Relaxed surfaces of LiSb3O8 (P21/c)

Miller indices refer to the conventional cell with roughly a = 5.6 Å, b = 4.6 Å, c = 10.3 Å, beta = 96.9°. A slab's termination, or an adsorbate's site, needn't be the most stable one. Unless it was free, the lattice is the bulk crystal's, which may come from another functional.

A (111) slab (8 Li, 64 O and 24 Sb atoms), relaxed in r2SCAN:
96
Lattice="7.3423 0 0 2.1484 11.1252 0 0 0 27.0082" pbc="T T F"
O 3.265 8.515 6.965
O 0.094 0.124 7.07
O 5.051 5.533 7.068
O 5.994 2.783 7.273
Li 4.107 7.019 7.572
O 2.085 6.07 8.219
O 6.058 7.892 8.192
Sb 2.943 9.799 8.237
O 3.456 3.405 8.339
O 4.783 10.604 8.312
O 4.932 0.489 8.366
Sb 6.744 1.378 8.369
O 1.148 2.381 8.43
Sb 5.266 4.239 8.351
O 8.296 8.912 8.422
Li 3.023 1.43 8.625
O 7.24 5.015 8.648
Sb 7.737 6.975 8.65
Sb 6.489 9.817 8.588
Sb 1.75 4.159 8.763
O 0.092 0.002 9.619
O 3.47 8.513 9.706
O 5.965 2.733 9.806
O 4.716 5.427 9.836
O 7.738 7.026 10.548
O 6.504 9.742 10.541
O 2.975 1.414 10.709
O 1.812 4.198 10.661
Sb 3.454 8.428 11.612
Li 0.022 0.005 11.658
O 3.021 6.517 11.742
O 5.365 7.535 11.747
O 5.426 0.862 11.844
O 0.5 1.983 11.802
Sb 6.038 2.718 11.826
O 6.476 4.636 11.846
Sb 4.739 5.559 11.762
O 8.993 9.156 11.838
Sb 3.655 0.022 11.933
O 4.148 3.582 11.929
Sb 7.241 8.332 11.942
O 4.062 10.264 11.87
Sb 2.269 2.781 11.952
Li 8.386 5.531 12.002
O 6.515 9.734 13.081
O 7.737 6.973 13.2
O 2.948 1.361 13.275
O 1.738 4.095 13.266
O 4.719 5.613 13.743
O 3.509 8.348 13.733
O 6.062 2.736 13.808
O 9.433 11.1 13.927
Li 5.414 4.177 15.006
Sb 6.559 1.376 15.066
O 2.309 6.127 15.079
Sb 4.188 6.928 15.056
Sb 2.802 9.687 15.076
O 4.543 10.57 15.138
O 4.806 0.553 15.17
Sb 1.718 4.15 15.246
O 7.324 5.073 15.162
Sb 7.762 6.991 15.182
O 5.957 7.726 15.207
O 8.373 8.847 15.164
O 1.092 2.174 15.261
O 3.436 3.192 15.266
Li 6.435 9.704 15.35
Sb 3.003 1.281 15.396
O 4.645 5.511 16.347
O 3.482 8.295 16.3
O 6.061 2.683 16.46
O 9.444 11.092 16.467
O 1.741 4.281 17.172
O 7.834 6.976 17.202
O 2.987 1.196 17.302
O 6.365 9.707 17.39
Sb 4.707 5.549 18.246
Sb 6.062 2.734 18.358
O 6.559 4.693 18.36
Li 3.434 8.279 18.383
Sb 9.458 11.017 18.42
O 5.504 0.796 18.586
O 5.309 7.328 18.578
Sb 7.055 8.331 18.639
O 8.868 9.22 18.642
Sb 1.191 5.47 18.657
O 3.001 6.304 18.669
O 3.823 10.23 18.696
O 0.399 1.816 18.816
O 4.372 3.639 18.79
Sb 5.662 11.035 18.771
Li 2.35 2.689 19.436
O 7.806 6.926 19.735
O 1.406 4.176 19.94
O 6.363 9.585 19.939
O 3.192 1.194 20.043

A (010) slab (6 Li, 48 O and 18 Sb atoms), relaxed in r2SCAN:
72
Lattice="5.6246 0 0 -1.1556 10.236 0 0 0 28.1365" pbc="T T F"
O 3.527 6.317 6.806
O -0.203 3.281 6.968
O 1.45 0.904 7.233
O 1.678 8.572 7.188
Li 4.839 5.051 7.42
Sb 3.27 7.655 8.019
Sb 0.945 2.575 8.204
Sb 1.577 10.159 8.29
O 3.395 9.542 8.774
O -0.678 7.084 8.922
O 1.27 4.318 9.004
O 2.802 1.801 9.101
O 2.153 6.925 9.53
O -0.085 1.8 9.645
O 0.559 9.47 9.746
O 3.883 4.282 9.757
Sb 0.389 7.633 10.427
Sb 2.249 5.085 10.499
Sb 3.995 2.522 10.607
Li 4.467 10.231 10.598
O 0.613 5.876 11.263
O 3.896 0.764 11.448
O 4.514 8.381 11.406
O 2.281 3.29 11.519
O 3.327 5.888 11.931
O 1.671 8.379 11.899
O 5.13 3.253 12.016
O 1.186 0.797 12.108
Sb 3.39 7.62 12.804
Li 5.026 5.082 12.88
Sb 1.627 10.191 12.866
Sb 1.025 2.546 12.988
O 3.219 9.379 13.665
O 1.096 4.286 13.843
O -0.7 6.904 13.759
O 2.73 1.75 13.879
O 2.153 6.868 14.258
O 0.518 9.404 14.293
O -0.122 1.786 14.378
O 3.797 4.261 14.472
Sb 0.447 7.664 15.149
Sb 3.968 2.502 15.333
Sb 2.204 5.073 15.27
Li 4.449 10.2 15.257
O 0.608 5.915 16.028
O 4.552 8.371 16.121
O 3.905 0.77 16.206
O 2.249 3.261 16.238
O 1.703 8.408 16.618
O 5.092 3.263 16.731
O 3.318 5.882 16.689
O 1.19 0.758 16.874
Li 5.045 5.113 17.539
Sb 3.418 7.64 17.529
Sb 1.671 10.203 17.637
Sb 0.967 2.515 17.709
O 1.137 4.352 18.39
O 3.305 9.4 18.379
O -0.663 6.918 18.491
O 2.731 1.807 18.607
O 2.225 6.919 19.035
O 0.693 9.436 19.132
O -0.1 1.967 19.215
O 3.973 4.424 19.363
Sb 2.155 5.041 19.846
Sb 0.368 7.693 19.932
Sb 3.848 2.537 20.118
Li 4.262 10.169 20.717
O 2.256 3.454 20.949
O 0.873 6.022 20.903
O -0.781 8.399 21.169
O 4.105 1.199 21.331

A (101) slab (6 Li, 48 O and 18 Sb atoms), relaxed in r2SCAN:
72
Lattice="4.7195 0 0 0 12.2779 0 0 0 27.9019" pbc="T T F"
O 0.808 7.339 6.857
O 0.783 11 6.942
O 0.516 1.577 7.096
O 0.919 4.473 7.172
Li 0.789 9.141 7.399
Sb 0.176 6.133 8.075
Sb 4.717 12.199 8.069
Sb 0.075 3.096 8.212
O 3.697 4.592 8.795
O 3.682 7.481 8.839
O 3.542 10.894 8.868
O 3.607 1.538 8.959
O 1.547 9.147 9.521
O 1.277 0.03 9.595
O 1.373 2.962 9.603
O 1.342 6.123 9.637
Sb 2.46 7.571 10.308
Sb 2.363 10.698 10.404
Li 2.375 4.593 10.454
Sb 2.31 1.552 10.563
O 3.339 3.005 11.316
O 3.422 9.19 11.28
O 3.204 12.253 11.28
O 3.355 6.184 11.361
O 0.997 10.669 11.816
O 0.843 4.553 11.942
O 1.067 7.684 11.86
O 0.96 1.562 11.96
Sb 0.027 6.148 12.739
Sb 4.658 3.012 12.758
Sb 0.109 9.264 12.817
Li 0.024 12.268 12.82
O 3.929 7.71 13.605
O 3.737 1.603 13.726
O 3.703 4.611 13.662
O 3.815 10.69 13.662
O 1.343 3.081 14.24
O 1.378 6.089 14.176
O 1.456 9.279 14.24
O 1.569 12.26 14.297
Sb 2.298 4.68 15.144
Li 2.384 7.702 15.082
Sb 2.468 10.706 15.085
Sb 2.387 1.544 15.163
O 3.319 6.13 15.942
O 3.426 0.008 16.042
O 3.203 3.139 15.96
O 3.357 9.301 16.086
O 0.996 1.508 16.541
O 0.979 4.687 16.586
O 0.844 7.717 16.622
O 1.062 10.779 16.622
Sb 4.67 6.14 17.339
Li 0.015 3.099 17.448
Sb 0.003 9.272 17.498
Sb 0.1 0.121 17.594
O 3.702 1.569 18.265
O 3.733 4.73 18.299
O 3.637 7.662 18.307
O 3.907 10.823 18.381
O 1.247 6.154 18.943
O 1.182 9.076 19.034
O 1.322 0.211 19.063
O 1.337 3.1 19.107
Sb 2.434 4.596 19.69
Sb 2.535 1.559 19.827
Sb 2.357 7.771 19.833
Li 3.149 10.829 20.503
O 3.278 3.219 20.73
O 2.876 6.115 20.806
O 3.168 0.353 21.045
O 3.143 8.97 20.96

A (110) slab (6 Li, 48 O and 18 Sb atoms), relaxed in r2SCAN with the first 28 atoms held:
72
Lattice="7.3423 0 0 -0.8853 10.2629 0 0 0 25.5954" pbc="T T F"
O 6.058 3.245 10.746
O 2.31 6.838 10.773
O -0.013 5.863 11.139
O 3.485 9.312 11.244
Sb 1.712 5.001 11.483
Li 5.383 5.001 11.483
O 7.281 0.689 11.722
O 3.437 4.138 11.827
O 1.113 3.164 12.192
O 4.708 6.757 12.22
Sb 6.559 2.381 12.412
O 0.476 8.278 12.423
Sb 3.005 2.347 12.508
O 4.79 1.594 12.648
O 2.395 0.575 13.014
O 6.042 4.055 13.246
O 1.69 5.684 13.326
Sb -0.248 10.001 13.286
Li 3.423 10.001 13.286
O 5.337 9.164 13.558
O 2.942 8.145 13.924
O -0.086 1.461 14.148
Sb 4.727 7.392 14.063
Sb 1.173 7.359 14.16
O 3.025 2.983 14.352
O 6.619 6.576 14.379
O 4.295 5.601 14.745
O 0.451 9.05 14.85
O 4.478 6.139 6.451
O 2.545 4.051 7.385
O 6.23 4.102 7.78
Sb 4.331 4.992 7.851
Li 0.768 5.193 7.874
O 3.015 0.982 8.081
O 0.483 6.882 8.547
O 0.523 1.869 8.695
Sb 2.339 2.654 8.814
O 3.483 8.509 8.823
Sb 6.09 2.58 8.965
O 4.236 3.308 8.983
O 5.516 0.784 9.257
O 4.567 5.894 9.584
Sb 2.789 10.165 9.592
O 1.551 4.195 9.719
Li 6.453 10.217 9.775
O 0.974 9.433 9.91
Sb 0.431 7.598 10.284
O 5.979 8.354 10.264
Sb 4.178 7.629 10.461
O 2.908 1.657 10.56
Li 2.461 4.715 15.138
Sb 6.011 4.759 15.098
O 4.199 0.501 15.39
O 0.429 3.935 15.554
O 5.496 2.938 15.85
O 1.639 6.506 15.872
Sb -0.032 2.095 15.979
O 4.767 8.109 16.024
Sb 3.504 2.256 16.175
O 1.688 1.429 16.444
Li 0.506 9.82 16.701
O 6.729 0.458 16.789
O 3.071 3.93 16.836
O 6.01 5.504 16.942
Sb 3.994 9.965 17.039
O 2.223 8.979 17.328
Sb 1.824 7.137 17.661
Sb 5.348 7.16 17.658
O 4.19 1.315 17.831
O -0.068 7.553 18.185
O 3.566 6.472 18.272
O 4.849 8.896 18.451
